Relaxed surfaces of RbLa3Hf4Te2Sb2O24 (P1)

Miller indices refer to the conventional cell with roughly a = 11.3 Å, b = 7.8 Å, c = 5.6 Å, alpha = 90.0°, beta = 90.0°, gamma = 90.0°. A slab's termination, or an adsorbate's site, needn't be the most stable one. Unless it was free, the lattice is the bulk crystal's, which may come from another functional.

A (2-11) slab (12 Hf, 9 La, 72 O, 3 Rb, 6 Sb and 6 Te atoms), relaxed in r2SCAN with the first 36 atoms held:
108
Lattice="9.5675 0 0 2.8584 14.4418 0 0 0 26.1585" pbc="T T F"
O 4.687 3.537 11.497
O 4.622 13.699 11.483
O 2.973 11.335 11.946
O 3.961 0.564 11.992
O 3.462 6.427 12.105
Hf 12.195 13.295 12.092
O 10.461 7.789 12.185
La 7.931 7.451 12.266
Sb 4.399 10.028 12.345
O 5.536 8.347 12.414
O 9.164 1.067 12.545
Sb 1.601 5.895 12.465
O 7.077 3.699 12.612
O 7.778 11.978 12.567
Hf 3.316 2.604 12.696
Rb 6.444 0.946 12.757
O 10.371 12.855 12.861
O 9.318 5.479 13.022
O 2.258 4.205 13.251
O 9.978 10.286 13.259
O 3.204 9.064 13.601
O 5.233 11.044 13.813
La 5.94 13.523 13.769
O 2.032 1.391 13.861
Te 9.136 11.896 13.93
O 3.458 13.665 13.962
O 4.601 2.392 14.214
Hf 8.013 4.372 14.193
Hf 10.821 8.608 14.171
O 6.914 6.171 14.261
La 4.516 6.993 14.312
Te 9.774 1.095 14.379
O 1.983 6.638 14.353
O 8.904 7.982 14.538
O 8.311 13.55 14.558
O 9.508 2.979 14.676
O 10.263 5.092 7.51
O 9.934 3.842 8.076
O 8.095 1.663 8.165
O 9.332 13.942 8.199
O 9.615 9.164 8.599
Hf 6.244 1.66 8.738
Rb 3.184 3.953 8.668
O 7.081 10.666 8.725
O 2.361 11.555 8.695
O 1.607 0.415 9.029
O 5.902 3.721 8.995
La 4.698 10.555 8.97
Sb 10.606 12.871 9.017
O 3.549 6.606 9.12
Sb 7.827 8.875 9.129
O 5.951 8.357 9.171
O 4.296 1.232 9.261
Hf 9.425 5.45 9.356
O 8.349 7.056 9.725
O 6.646 13.166 9.847
La 9.457 1.862 9.98
O 9.53 11.797 10.169
Te 2.936 0.381 10.331
O 8.245 4.191 10.289
O 11.421 13.989 10.311
O 6.91 2.016 10.542
Hf 4.577 7.163 10.525
O 1.278 5.36 10.626
O 3.624 9.141 10.614
Hf 7.502 11.61 10.634
La 10.766 9.74 10.711
Te 6.396 3.928 10.845
O 2.204 2.11 10.942
O 8.175 9.516 10.948
O 6.154 5.817 11.016
O 5.59 10.876 11.015
O 7.945 10.808 14.999
O 8.052 0.634 15.062
O 6.295 8.462 15.455
O 6.817 3.461 15.592
O 10.154 12.075 15.566
O 4.277 4.875 15.651
Hf 6.01 10.411 15.678
Sb 7.738 7.176 15.938
Sb 4.933 2.94 16.004
La 1.653 4.743 15.975
O 8.834 5.406 15.986
O 0.911 0.73 16.112
O 11.228 8.955 16.101
O 5.802 12.625 16.175
Hf 9.518 14.177 16.316
O 3.008 2.724 16.524
O 5.424 1.222 16.625
O 4.001 7.436 16.596
O 4.164 10.171 16.615
Rb 3.013 12.624 16.774
La 9.229 10.405 17.226
O 6.625 6.153 17.256
O 8.611 8.219 17.258
Hf 1.771 1.65 17.537
Hf 4.536 5.666 17.478
Te 2.961 9.049 17.498
O 6.865 10.681 17.521
La 7.816 3.938 17.627
O 8.285 12.985 17.639
O 10.804 14.434 17.741
O 10.013 3.109 17.82
O 5.365 3.773 17.798
O 2.686 5.4 17.908
Te 6.448 12.706 17.972
O 11.41 10.423 18.242
O 2.814 0.109 18.26

A (1-10) slab (16 Hf, 12 La, 96 O, 4 Rb, 8 Sb and 8 Te atoms), relaxed in r2SCAN with the first 48 atoms held:
144
Lattice="11.3311 0 0 0.022 13.579 0 0 0 28.589" pbc="T T F"
O 3.723 4.413 12.064
O 9.388 4.413 12.064
Rb 3 0.768 12.487
Rb 8.666 0.768 12.487
O 1.9 11.756 12.653
O 7.566 11.756 12.653
O 4.994 10.714 12.838
O 10.659 10.714 12.838
La 0.273 8.267 12.981
La 5.939 8.267 12.981
O 0.655 4.661 13.234
O 6.32 4.661 13.234
Hf 2.58 5.462 13.343
Hf 8.245 5.462 13.343
O 4.992 2.402 13.452
O 10.658 2.402 13.452
Te 0.263 12.27 13.481
Te 5.929 12.27 13.481
O 2.573 9.109 13.603
O 8.238 9.109 13.603
O 4.132 6.754 13.95
O 9.797 6.754 13.95
O 1.17 0.21 14.295
O 6.835 0.21 14.295
O 4.439 13.052 14.431
O 10.104 13.052 14.431
O 1.547 6.841 14.674
O 7.213 6.841 14.674
O 3.145 4.329 14.996
O 8.811 4.329 14.996
O 0.869 11.318 15.034
O 6.534 11.318 15.034
Hf 5.367 1.393 15.17
Hf 11.033 1.393 15.17
Sb 3.107 8.053 15.185
Sb 8.773 8.053 15.185
O 4.851 8.982 15.264
O 10.516 8.982 15.264
La 5.424 5.302 15.613
La 11.089 5.302 15.613
O 0.817 2.939 15.764
O 6.482 2.939 15.764
O 3.466 1.662 15.925
O 9.132 1.662 15.925
La 2.613 12.822 16.101
La 8.278 12.822 16.101
O 2.098 9.197 16.347
O 7.763 9.197 16.347
O 9.487 11.048 7.702
O 6.661 4.705 7.94
O 10.247 4.524 8.018
O 1.862 11.184 8.058
O 3.603 5.36 8.348
O 9.623 7.935 8.798
O 3.846 8.241 8.757
O 4.307 13.567 8.847
O 7.106 1.458 8.897
O 1.206 1.799 8.851
Hf 5.564 5.785 8.972
La 11.148 9.704 9.036
Sb 8.806 12.233 8.969
O 9.881 0.173 9.118
La 8.241 3.466 9.141
Hf 10.71 5.938 9.115
O 1.003 7.377 9.113
Sb 2.877 12.344 9.093
O 6.67 7.481 9.232
La 5.51 9.654 9.383
O 6.965 12.285 9.406
La 2.429 3.408 9.631
O 3.412 5.757 9.771
O 8.92 5.793 9.968
Hf 5.817 0.731 10.073
Hf 0.134 0.879 10.195
Sb 2.634 7.686 10.166
O 3.847 11.14 10.246
Sb 8.35 7.615 10.31
O 1.687 13.099 10.282
O 9.591 11.174 10.369
O 0.322 4.743 10.535
O 4.449 2.336 10.595
O 5.978 4.726 10.575
O 10.111 2.407 10.696
O 1.658 9.33 10.864
O 7.367 9.327 10.883
O 9.868 8.534 11.309
O 4.219 8.573 11.273
O 6.833 2.369 11.38
O 1.192 2.424 11.478
O 2.03 6.803 11.825
Te 5.421 3.478 11.937
O 7.571 6.859 11.949
O 5.573 13.265 11.882
Te 11.04 3.529 11.956
O 11.122 13.308 11.981
Hf 3.101 10.311 12.063
Hf 8.806 10.325 12.083
Sb 2.558 3.32 16.542
Sb 8.227 3.31 16.528
O 3.696 6.822 16.613
O 9.313 6.813 16.63
Hf 0.301 10 16.609
Hf 5.944 10.069 16.564
O 0.407 0.293 16.902
O 6.103 0.273 16.891
O 4.576 11.575 17.096
O 7.155 4.922 17.24
O 1.542 4.984 17.239
O 10.251 11.481 17.202
O 4.074 4.215 17.56
O 9.729 4.187 17.553
O 1.397 11.542 17.809
O 7.023 11.517 17.853
O 7.673 2.448 18.205
O 11.188 8.651 18.232
O 5.213 8.871 18.166
O 9.529 0.105 18.304
O 3.896 0.231 18.28
O 1.949 2.609 18.282
Hf 2.994 6.013 18.276
Hf 8.514 5.951 18.427
Te 5.566 12.692 18.399
Te 11.291 12.703 18.397
O 2.313 7.849 18.884
O 7.437 7.593 19.036
La 5.828 3.747 19.286
La 11.241 3.769 19.299
O 4.871 6.209 19.262
O 10.377 6.23 19.322
O 1.088 0.29 19.519
Hf 8.474 1.186 19.454
Hf 2.842 1.298 19.452
Te 0.547 7.443 19.519
Rb 8.902 10.061 19.45
O 6.676 0.263 19.555
Te 5.701 7.897 19.626
O 1.472 5.704 19.796
O 4.926 11.794 19.848
O 7.652 4.919 19.858
O 10.83 11.81 19.911
Rb 2.383 10.6 20.219
O 9.793 2.368 20.27
O 4.076 2.519 20.305
O 0.35 8.276 21.084

A (30-1) slab (16 Hf, 12 La, 96 O, 4 Rb, 8 Sb and 8 Te atoms), relaxed in r2SCAN with the first 60 atoms held:
144
Lattice="7.7126 0 0 -0.0005 20.3237 0 0 0 28.4831" pbc="T T F"
O 3.371 1.808 12.023
O 5.655 3.345 11.999
O 3.996 5.563 12.126
La 5.787 17.31 12.142
O 1.97 13.833 12.236
Hf 7.643 3.579 12.329
Te 3.81 3.665 12.286
Rb 5.789 7.455 12.437
Hf 7.679 14.207 12.618
Sb 3.872 14.264 12.556
O 1.878 19.675 12.611
O 1.968 4.035 12.718
O 5.737 14.871 12.736
Hf 3.826 20.304 12.724
O 5.921 10.22 12.814
Sb 0.017 20.27 12.772
La 1.917 6.674 12.882
O 5.831 0.449 13.042
Hf 3.916 10.585 13.008
Te 0.074 10.512 13.08
O 0.411 8.617 13.25
O 7.396 12.371 13.233
La 1.935 17.22 13.212
O 4.177 12.541 13.339
O 3.476 8.533 13.481
O 1.892 10.964 13.497
O 4.139 18.401 13.737
O 7.434 18.453 13.694
O 4.191 3.501 14.178
O 3.407 15.275 14.19
O 7.251 3.626 14.286
O 0.427 15.369 14.305
O 0.272 0.572 14.688
O 3.592 0.502 14.753
O 0.396 6.366 14.941
O 7.591 10.347 15.021
O 3.369 6.541 15.137
O 5.652 8.078 15.113
O 3.993 10.296 15.24
La 5.785 1.719 15.256
O 1.967 18.566 15.35
Hf 7.64 8.312 15.443
Te 3.807 8.398 15.4
Rb 5.786 12.188 15.551
O 1.876 4.085 15.725
Hf 7.676 18.94 15.732
Sb 3.869 18.997 15.67
Hf 3.824 4.713 15.838
O 1.965 8.768 15.832
O 5.734 19.604 15.85
Sb 0.015 4.68 15.886
O 5.918 14.953 15.928
La 1.914 11.407 15.996
Hf 3.913 15.319 16.121
O 5.828 5.182 16.156
Te 0.071 15.245 16.194
La 1.933 1.63 16.325
O 7.394 17.104 16.346
O 0.409 13.35 16.364
O 4.174 17.274 16.453
O 3.476 5.027 7.94
O 4.72 14.406 8.145
Rb 5.73 2.742 8.344
O 3.593 11.397 8.649
O 3.83 0.715 8.744
O 0.185 0.842 8.71
O 0.133 11.543 8.746
O 5.688 19.141 8.715
O 0.405 17.338 8.761
O 3.589 17.486 8.755
O 1.892 9.284 8.928
La 5.659 12.556 9.004
O 5.705 9.943 9.189
Hf 7.652 19.302 9.232
O 1.886 14.986 9.297
Te 3.886 19.251 9.256
O 6.024 5.44 9.384
Sb 3.758 9.582 9.38
Hf 0.02 9.675 9.459
Hf 3.971 15.571 9.468
Hf 3.839 5.685 9.576
La 1.896 1.878 9.747
O 2.037 19.501 9.678
O 4.095 7.763 9.78
Sb 0.158 15.776 9.789
O 7.404 7.651 9.946
La 1.91 12.545 9.969
O 5.94 16.188 9.986
O 0.339 3.892 10.114
Te 0 5.796 10.067
O 1.841 6.173 10.246
O 3.514 3.727 10.375
O 7.447 13.917 10.458
O 4.146 13.7 10.643
O 3.448 10.394 11.113
O 4.322 19.115 11.089
O 0.422 10.572 11.214
O 7.246 19.242 11.155
O 3.615 16.1 11.617
O 0.352 16.228 11.676
O 0.424 1.647 11.869
O 7.554 5.659 11.947
O 3.469 13.234 16.533
O 1.91 15.704 16.592
O 4.204 2.743 16.778
O 7.46 2.879 16.849
O 4.159 8.258 17.278
O 3.423 20.018 17.32
O 7.273 8.44 17.37
O 0.373 20.187 17.378
O 0.271 5.304 17.771
O 3.598 5.05 17.984
O 7.607 15.164 18.132
O 3.363 11.242 18.249
O 4.014 15.022 18.313
O 0.253 11.161 18.412
Te 3.74 13.117 18.402
O 2.073 2.812 18.456
La 5.75 6.404 18.507
Sb 4.003 3.177 18.669
O 5.528 12.816 18.706
Hf 7.619 13.245 18.929
La 1.999 16.457 18.937
Hf 0.096 3.377 18.97
Hf 3.845 9.258 18.984
Sb 7.587 9.374 19.03
O 5.73 3.981 19.155
Hf 3.827 19.872 19.238
Te 0.096 19.993 19.238
O 1.817 9.047 19.294
O 2.132 13.486 19.273
La 1.77 6.414 19.432
O 5.723 9.755 19.449
O 0.422 18.153 19.405
O 5.952 19.601 19.39
O 7.439 1.477 19.6
O 4.279 1.573 19.598
O 3.506 17.975 19.613
O 1.882 0.011 19.777
O 3.974 7.44 19.76
O 7.41 7.601 19.847
Rb 5.906 16.494 19.981
O 0.825 4.589 20.283
O 7.476 13.947 20.586

A (01-1) slab (12 Hf, 9 La, 72 O, 3 Rb, 6 Sb and 6 Te atoms), relaxed in r2SCAN with the first 39 atoms held:
108
Lattice="9.5675 0 0 -0.0039 11.1704 0 0 0 29.3775" pbc="T T F"
O 8.688 5.797 12.293
O 4.051 5.377 12.517
O 8.805 0.103 12.647
O 4.215 2.419 12.803
O 8.963 3.216 12.979
Sb 4.889 7.145 13.16
Te 0.059 9.595 13.207
Hf 0.454 1.625 13.561
Hf 5.151 3.94 13.602
O 0.9 7.923 13.706
O 5.723 8.861 13.655
O 6.027 5.886 14.278
O 1.095 10.769 14.306
O 6.302 0.339 14.416
O 1.384 5.31 14.453
Rb 3.581 0.379 14.656
La 8.421 5.099 14.73
O 3.694 7.193 14.743
O 8.465 9.435 14.738
O 1.739 2.421 14.871
O 6.646 3.167 14.857
O 8.737 1.421 15.231
O 3.952 4.204 15.252
Hf 1.744 7.2 15.473
Hf 6.471 9.508 15.465
Te 6.912 1.52 15.819
Sb 2.091 4.02 15.868
O 9.394 6.948 16.153
O 4.646 9.653 16.339
O 5.178 1.581 16.609
O 0.241 4.049 16.562
La 5.006 6.039 16.604
O 6.815 7.897 16.593
La 0.215 10.745 16.62
O 2.054 8.788 16.666
O 7.301 10.977 16.68
O 2.473 5.789 16.86
O 7.404 5.369 17.084
O 2.591 0.095 17.214
O 5.903 0.437 7.794
O 1.27 5.626 7.766
O 0.945 2.538 8.123
O 5.637 3.492 8.628
Te 6.232 9.782 8.569
Rb 0.387 0.066 8.864
Sb 1.696 7.043 8.914
O 2.423 8.768 8.936
Hf 1.707 3.869 9.043
Hf 6.454 1.841 9.106
O 7.431 8.286 9.242
O 7.33 10.881 9.717
O 2.927 5.926 9.853
O 2.842 0.323 9.956
O 7.599 5.36 9.978
O 5.048 9.556 10.079
O 8.032 2.447 10.249
La 5.188 5.023 10.168
O 3.235 3.131 10.274
O 0.438 7.216 10.31
O 0.611 4.292 10.645
O 5.323 1.41 10.675
Hf 7.918 7.229 10.81
Hf 3.095 9.598 10.85
Te 3.484 1.511 11.265
Sb 8.314 4.047 11.279
O 6.042 7.02 11.59
O 1.276 9.687 11.756
La 6.497 10.703 11.943
O 1.798 1.627 12.109
O 6.473 4.007 12.061
La 1.679 6.017 12.103
O 3.466 7.973 12.058
O 3.964 10.979 12.148
O 8.276 8.763 12.16
O 7.524 2.374 17.412
O 2.759 3.185 17.578
Sb 8.213 7.114 17.701
Te 3.437 9.589 17.711
Hf 3.89 1.615 18.084
Hf 8.486 3.87 18.151
O 4.275 7.942 18.211
O 9.134 8.752 18.329
O 4.473 10.817 18.828
O 4.634 5.324 18.86
O 9.234 5.819 18.931
O 9.528 0.082 19.184
O 0.373 2.939 19.342
La 2.135 5.006 19.259
O 6.886 7.236 19.255
O 2.424 9.442 19.322
O 5.152 2.271 19.525
Rb 6.975 10.428 19.496
O 2.544 1.412 19.923
O 7.213 4.096 19.876
Hf 4.902 7.287 20.058
Hf 0.538 9.123 20.113
Sb 5.287 4.093 20.211
Te 0.734 1.32 20.365
O 2.906 6.913 20.506
O 1.513 7.276 20.676
O 3.531 4.001 20.921
La 8.081 6.211 21.036
La 3.615 10.671 21.039
O 5.001 8.934 21.073
O 8.738 8.323 21.217
O 5.734 5.786 21.284
O 1.249 10.715 21.309
O 9.537 1.942 21.859

A (21-1) slab (12 Hf, 9 La, 72 O, 3 Rb, 6 Sb and 6 Te atoms), relaxed in r2SCAN with the first 38 atoms held:
108
Lattice="9.5675 0 0 -2.8663 14.4173 0 0 0 26.3765" pbc="T T F"
O 0.241 9.486 11.349
O -2.521 13.653 11.489
O 8.272 1.688 11.966
O 6.302 5.256 12.04
O -0.83 6.609 11.984
O -0.188 12.347 11.956
Hf 5.097 14.121 12.049
Rb 3.581 5.439 12.2
Te 0.063 3.008 12.317
O 1.099 4.613 12.423
Te 6.912 7.058 12.376
O 3.467 0.952 12.474
O 4.737 12.012 12.457
O 2.748 9.458 12.643
Hf -1.064 10.414 12.667
O 3.179 14.357 12.735
La 2.206 12.025 12.805
O 5.178 7.606 12.95
O 7.567 8.731 13.012
O 5.727 2.724 13.129
O 8.469 3.855 13.603
La -1.209 13.939 13.66
Sb 4.893 1.084 13.833
O 0.904 2.031 13.762
O -2.262 11.663 13.776
O 5.826 13.908 14.016
Hf 6.475 4.372 14.119
O 7.305 6.278 14.128
Hf 3.806 8.596 14.102
O 0.431 10.611 14.128
La 0.219 6.06 14.229
O 2.591 6.839 14.359
Sb 5.443 11.911 14.369
O 1.189 13.725 14.456
O 5.092 10.042 14.611
O 4.65 5.038 14.703
O 3.593 12.373 14.888
O 3.698 2.123 15.027
O 7.068 0.701 7.739
Rb 0.33 0.881 8.031
O 3.602 12.166 8.278
O 1.496 13.44 8.292
O 6.157 9.025 8.375
O 2.94 2.483 8.546
O 5.454 3.802 8.594
Hf 1.722 11.352 8.739
Te 3.162 14.108 8.79
O 4.177 6.023 8.859
O 1.491 9.328 8.894
Te 3.663 4.149 9.017
O 6.797 12.533 8.975
O -0.209 11.473 9.103
O -0.502 6.83 9.161
Hf 5.127 7.722 9.299
La -1.099 9.004 9.273
O 1.943 4.824 9.387
O -0.514 14.259 9.78
O 5.222 1 9.946
La 5.191 11.257 9.933
O 3.931 8.967 10.167
O 4.306 13.622 10.232
Sb -1.359 12.606 10.276
Hf 3.084 1.467 10.547
Hf 0.416 5.767 10.45
O 6.615 7.619 10.588
O 2.428 11.148 10.554
La 6.497 3.14 10.663
O 4.028 3.426 10.738
O -0.76 3.948 10.77
Sb 2.061 9.048 10.836
O -2.126 10.771 10.905
O 1.814 7.171 11.034
O 1.279 2.166 11.121
O 5.938 0.9 15.535
O 2.545 9.528 15.484
Hf 1.791 2.567 15.59
O 1.957 4.615 15.554
O 0.12 8.123 15.614
O 1.396 0.403 15.861
Te 3.449 5.839 15.919
Te 0.71 9.954 15.931
O 6.769 3.828 16
O 4.464 7.526 15.971
O 6.169 12.345 16.168
Hf 2.322 13.336 16.281
O -0.172 2.743 16.358
Rb 7.012 7.86 16.389
O -1.12 10.267 16.445
La 8.322 0.336 16.499
O 1.306 11.611 16.568
O -0.619 5.624 16.732
Sb 8.226 3.927 17.219
O 4.197 4.708 17.207
La 4.865 2.479 17.253
O 2.511 6.737 17.381
O 2.461 2.193 17.496
La 3.706 9.207 17.529
Hf 7.178 11.328 17.469
O 3.801 13.648 17.483
O 3.882 0.024 17.56
Hf 0.562 7.212 17.643
Sb 1.958 0.208 17.729
O 1.18 9.225 17.68
O 5.743 10.068 18.02
O -1.214 12.737 18.18
O 0.226 0.591 18.351
O 7.238 3.051 18.514
O -0.204 7.099 19.251

A (2-11) slab (12 Hf, 9 La, 72 O, 3 Rb, 6 Sb and 6 Te atoms), relaxed in r2SCAN with the first 38 atoms held:
108
Lattice="9.5675 0 0 2.8584 14.4418 0 0 0 26.4835" pbc="T T F"
O 4.687 3.537 11.483
O 4.622 13.699 11.468
O 2.973 11.335 11.932
O 3.961 0.564 11.978
O 3.462 6.427 12.09
Hf 12.195 13.295 12.078
O 10.461 7.789 12.171
La 7.931 7.451 12.252
Sb 4.399 10.028 12.331
O 5.536 8.347 12.4
O 9.164 1.067 12.531
Sb 1.601 5.895 12.451
O 7.077 3.699 12.597
O 7.778 11.978 12.553
Rb 6.444 0.946 12.742
Hf 3.316 2.604 12.682
O 10.371 12.855 12.847
O 9.318 5.479 13.008
O 2.258 4.205 13.237
O 9.978 10.286 13.245
O 3.204 9.064 13.587
O 2.032 1.391 13.847
O 5.233 11.044 13.799
La 5.94 13.523 13.754
Te 9.136 11.896 13.916
O 3.458 13.665 13.948
O 4.601 2.392 14.2
Hf 8.013 4.372 14.178
O 6.914 6.171 14.247
Hf 10.821 8.608 14.157
O 1.983 6.638 14.339
La 4.516 6.993 14.298
Te 9.774 1.095 14.365
O 8.904 7.982 14.524
O 8.311 13.55 14.544
O 9.508 2.979 14.662
O 8.04 0.642 15.015
O 7.974 10.804 15.001
O 10.145 4.764 7.556
O 7.003 0.029 8.078
O 9.83 3.546 8.353
Rb 3.104 4.084 8.605
O 9.66 9.237 8.616
O 2.442 11.638 8.645
O 7.08 10.67 8.699
Hf 5.98 1.691 8.79
La 4.702 10.43 8.912
O 5.908 3.715 8.954
Sb 10.704 12.973 8.966
O 1.57 0.478 9.064
O 3.575 6.672 9.069
Sb 7.875 8.887 9.114
O 4.198 1.315 9.238
O 6 8.35 9.173
Hf 9.424 5.38 9.325
O 8.399 7.054 9.657
O 6.703 13.246 9.795
O 9.483 11.969 10.019
La 9.553 1.955 10.269
O 8.208 4.166 10.322
O 11.491 14.065 10.294
Te 2.885 0.344 10.366
O 6.921 1.963 10.426
Hf 4.55 7.176 10.524
O 1.274 5.307 10.611
O 3.613 9.149 10.597
Hf 7.472 11.618 10.625
La 10.757 9.797 10.791
Te 6.389 3.968 10.863
O 8.197 9.569 10.927
O 2.196 2.109 10.952
O 6.15 5.829 10.972
O 5.568 10.911 10.957
O 6.253 8.444 15.434
O 10.171 12.057 15.527
O 6.785 3.559 15.561
O 4.239 4.945 15.686
Hf 6.065 10.412 15.721
Sb 7.72 7.187 15.928
Sb 4.901 3.055 16.029
La 1.655 4.768 16.013
O 8.812 5.423 15.961
O 0.928 0.692 16.074
O 11.244 9.074 16.063
O 5.766 12.585 16.144
O 3.569 7.348 16.334
Hf 9.549 14.229 16.376
O 2.985 2.709 16.496
O 5.578 1.41 16.704
O 4.252 10.065 16.721
Rb 3.013 12.524 16.769
O 6.559 6.221 17.195
O 8.637 8.245 17.207
La 9.298 10.387 17.261
Te 3.081 8.834 17.441
Hf 1.728 1.658 17.515
O 6.957 10.662 17.486
La 7.727 4.016 17.636
Hf 4.419 5.868 17.649
O 8.211 13.048 17.596
O 9.937 3.091 17.758
O 5.301 3.954 17.832
O 10.792 14.165 17.757
O 2.619 5.283 17.93
Te 6.412 12.729 17.961
O 2.791 0.115 18.214
O 1.969 9.846 18.496
O 4.006 7.778 18.692

A (2-11) slab (12 Hf, 9 La, 72 O, 3 Rb, 6 Sb and 6 Te atoms), relaxed in r2SCAN with the first 38 atoms held:
108
Lattice="9.5675 0 0 2.8584 14.4418 0 0 0 26.4835" pbc="T T F"
O 4.687 3.537 11.483
O 4.622 13.699 11.468
O 2.973 11.335 11.932
O 3.961 0.564 11.978
O 3.462 6.427 12.09
Hf 12.195 13.295 12.078
O 10.461 7.789 12.171
La 7.931 7.451 12.252
Sb 4.399 10.028 12.331
O 5.536 8.347 12.4
O 9.164 1.067 12.531
Sb 1.601 5.895 12.451
O 7.077 3.699 12.597
O 7.778 11.978 12.553
Rb 6.444 0.946 12.742
Hf 3.316 2.604 12.682
O 10.371 12.855 12.847
O 9.318 5.479 13.008
O 2.258 4.205 13.237
O 9.978 10.286 13.245
O 3.204 9.064 13.587
O 2.032 1.391 13.847
O 5.233 11.044 13.799
La 5.94 13.523 13.754
Te 9.136 11.896 13.916
O 3.458 13.665 13.948
O 4.601 2.392 14.2
Hf 8.013 4.372 14.178
O 6.914 6.171 14.247
Hf 10.821 8.608 14.157
O 1.983 6.638 14.339
La 4.516 6.993 14.298
Te 9.774 1.095 14.365
O 8.904 7.982 14.524
O 8.311 13.55 14.544
O 9.508 2.979 14.662
O 8.04 0.642 15.015
O 7.974 10.804 15.001
O 10.136 4.762 7.556
O 7.009 0.095 8.103
O 9.831 3.542 8.355
Rb 3.101 4.089 8.595
O 9.653 9.23 8.6
O 7.084 10.667 8.704
Hf 5.967 1.704 8.795
O 2.458 11.546 8.784
La 4.698 10.427 8.919
Sb 10.712 12.953 8.933
O 5.908 3.735 8.957
O 1.566 0.471 9.061
O 3.576 6.672 9.069
Sb 7.874 8.882 9.116
O 4.181 1.323 9.241
O 6.003 8.34 9.178
Hf 9.427 5.378 9.33
O 8.403 7.051 9.667
O 6.699 13.247 9.796
O 9.479 11.979 10.027
La 9.541 1.933 10.239
O 8.213 4.167 10.329
O 11.488 14.041 10.289
Te 2.881 0.345 10.364
O 6.912 1.98 10.436
Hf 4.552 7.175 10.523
O 1.28 5.305 10.614
O 3.616 9.141 10.607
Hf 7.481 11.62 10.615
La 10.766 9.817 10.755
Te 6.39 3.969 10.862
O 8.204 9.567 10.927
O 2.182 2.102 10.96
O 6.152 5.831 10.986
O 5.573 10.908 10.966
O 6.254 8.449 15.437
O 10.161 12.069 15.534
O 6.79 3.552 15.571
O 4.241 4.948 15.684
Hf 6.064 10.414 15.712
Sb 7.719 7.186 15.922
Sb 4.902 3.059 16.022
La 1.655 4.768 15.992
O 8.814 5.425 15.965
O 0.915 0.695 16.081
O 11.244 9.078 16.068
O 5.772 12.593 16.149
O 3.572 7.352 16.337
Hf 9.52 14.225 16.335
O 2.986 2.712 16.491
O 5.557 1.392 16.679
O 4.258 10.068 16.73
Rb 3.013 12.517 16.729
O 6.556 6.223 17.193
O 8.631 8.243 17.209
La 9.3 10.375 17.26
Te 3.083 8.837 17.444
Hf 1.731 1.664 17.514
O 6.96 10.678 17.485
La 7.732 4.036 17.641
Hf 4.413 5.866 17.647
O 8.223 13.06 17.596
O 10.788 14.164 17.741
O 9.932 3.084 17.769
O 5.301 3.946 17.828
O 2.615 5.279 17.918
Te 6.419 12.73 17.963
O 2.788 0.116 18.216
O 1.97 9.849 18.499
O 3.999 7.773 18.696
